Relaxed structures: GaAs/AlAs on GaAs0.8125P0.1875(001)

Each layer is strained to the substrate's lattice, and an alloy is one quasirandom cell.

A superlattice of the two layers (Al6As12Ga6), relaxed in r2SCAN:
24
Lattice="3.9676 0 0 0 3.9676 0 0 0 34.2002" pbc="T T T"
Ga 0 0 0.704
As 1.984 0 2.126
Ga 1.984 1.984 3.548
As 0 1.984 4.97
Ga 0 0 6.392
As 1.984 0 7.814
Ga 1.984 1.984 9.236
As 0 1.984 10.658
Ga 0 0 12.08
As 1.984 0 13.501
Ga 1.984 1.984 14.923
As 0 1.984 16.351
Al 0 0 17.773
As 1.984 0 19.2
Al 1.984 1.984 20.628
As 0 1.984 22.056
Al 0 0 23.484
As 1.984 0 24.912
Al 1.984 1.984 26.341
As 0 1.984 27.769
Al 0 0 29.197
As 1.984 0 30.626
Al 1.984 1.984 32.053
As 0 1.984 33.476
